Relaxed structures: In0.9375Ga0.0625As/In0.375Al0.375Ga0.25As0.5Sb0.5 on In0.625Al0.375As(001)

Each layer is strained to the substrate's lattice, and an alloy is one quasirandom cell.

Bulk In0.375Al0.375Ga0.25As0.5Sb0.5, strained in its (001) plane (6 Al, 8 As, 4 Ga, 6 In and 8 Sb atoms), relaxed in r2SCAN+rVV10:
32
Lattice="8.3835 0 0 0 8.3835 0 0 0 12.3205" pbc="T T T"
Al 0.109 4.19 0.531
In 0.137 0.002 0.663
Al 4.118 4.33 0.668
Ga 4.013 8.275 0.774
Sb 6.337 4.246 2.043
Sb 6.21 8.337 2.187
Sb 2.078 4.207 2.31
As 2.133 8.333 2.37
Ga 2.132 1.985 3.748
In 6.232 2.151 3.832
Al 2.03 6.372 3.86
In 6.384 6.237 3.976
Sb 0.119 2.154 5.391
As 0.167 6.236 5.434
Sb 4.054 2.065 5.524
Sb 4.075 6.316 5.523
Al 0.204 4.299 6.931
In 0.044 8.307 7.036
Al 4.003 4.195 7.057
Ga 4.132 8.378 7.148
Sb 6.319 4.214 8.316
As 6.216 8.337 8.459
As 2.072 4.229 8.567
As 2.149 8.364 8.635
Ga 2.053 2.11 9.925
In 6.357 2.031 10.013
Al 2.105 6.287 10.009
In 6.242 6.322 10.118
As 0.149 2.152 11.458
As 0.132 6.229 11.463
Sb 4.072 2.079 11.593
As 4.024 6.321 11.567

A superlattice of the two layers (9 Al, 34 As, 7 Ga, 32 In and 14 Sb atoms), relaxed in r2SCAN:
96
Lattice="8.3835 0 0 0 8.3835 0 0 0 37.0886" pbc="T T T"
In 0.069 4.243 0.751
In 0.04 8.338 0.79
In 4.19 0 0.876
In 4.142 4.192 0.887
As 6.332 4.196 2.306
As 2.088 0.005 2.417
As 2.065 4.188 2.439
As 6.329 8.375 2.353
In 6.322 2.107 3.893
In 6.301 6.272 3.9
In 2.081 2.088 3.995
In 2.095 6.296 3.962
As 4.239 2.098 5.483
As 8.353 2.097 5.531
As 4.216 6.284 5.467
As 8.371 6.285 5.483
In 4.228 4.205 7.039
In 4.231 8.369 7.035
In 8.36 4.214 7.059
In 8.355 8.36 7.054
As 2.104 0.001 8.548
As 2.106 4.189 8.555
As 6.288 4.29 8.653
As 6.289 8.284 8.651
In 2.096 2.093 10.102
In 6.291 2.094 10.093
In 2.096 6.288 10.1
Ga 6.292 6.288 10.092
As 4.301 6.293 11.533
As 4.201 2.087 11.633
As 8.377 2.099 11.644
As 8.279 6.283 11.552
In 4.233 4.218 13.121
In 4.228 8.353 13.147
In 8.336 4.213 13.17
In 8.349 8.361 13.153
As 2.117 4.208 14.633
As 2.099 8.364 14.654
As 6.256 4.188 14.762
As 6.284 8.38 14.753
In 2.134 2.102 16.181
In 2.106 6.278 16.205
In 6.243 2.083 16.321
In 6.261 6.292 16.315
As 0.049 2.168 17.748
As 0.04 6.209 17.782
As 4.129 2.058 17.892
As 4.131 6.314 17.857
Al 0.062 4.176 19.139
Al 4.136 4.204 19.146
In 0.095 0.011 19.239
Ga 4.071 8.353 19.288
Sb 6.291 4.22 20.612
Sb 2.105 4.193 20.807
Sb 6.202 8.363 20.776
As 2.159 8.355 20.853
Ga 2.136 1.987 22.254
Al 2.052 6.378 22.33
In 6.231 2.161 22.415
In 6.356 6.229 22.505
Sb 0.14 2.155 23.91
As 0.176 6.236 23.901
Sb 4.053 6.318 24.036
Sb 4.032 2.064 24.05
Al 0.209 4.312 25.414
In 0.048 8.293 25.522
Al 3.991 4.199 25.556
Ga 4.123 8.376 25.651
Sb 6.318 4.218 26.787
As 6.215 8.335 26.937
As 2.063 4.236 27.051
As 2.144 8.363 27.124
Ga 2.047 2.115 28.392
In 6.35 2.034 28.48
Al 2.1 6.286 28.477
In 6.235 6.322 28.588
As 0.146 2.152 29.911
As 0.131 6.234 29.912
As 4.012 6.313 30.026
Sb 4.061 2.088 30.058
Al 0.104 4.195 31.276
In 0.153 0.002 31.426
Al 4.103 4.336 31.458
Ga 3.992 8.272 31.533
Sb 6.347 4.265 32.783
Sb 6.206 8.331 32.895
Sb 2.042 4.224 33.076
As 2.131 8.329 33.154
Ga 2.111 2.005 34.502
In 6.243 2.142 34.517
In 6.427 6.264 34.698
Al 2.005 6.367 34.654
Sb 0.08 2.078 36.123
Sb 4.084 2.099 36.192
As 0.141 6.312 36.231
Sb 4.118 6.283 36.203
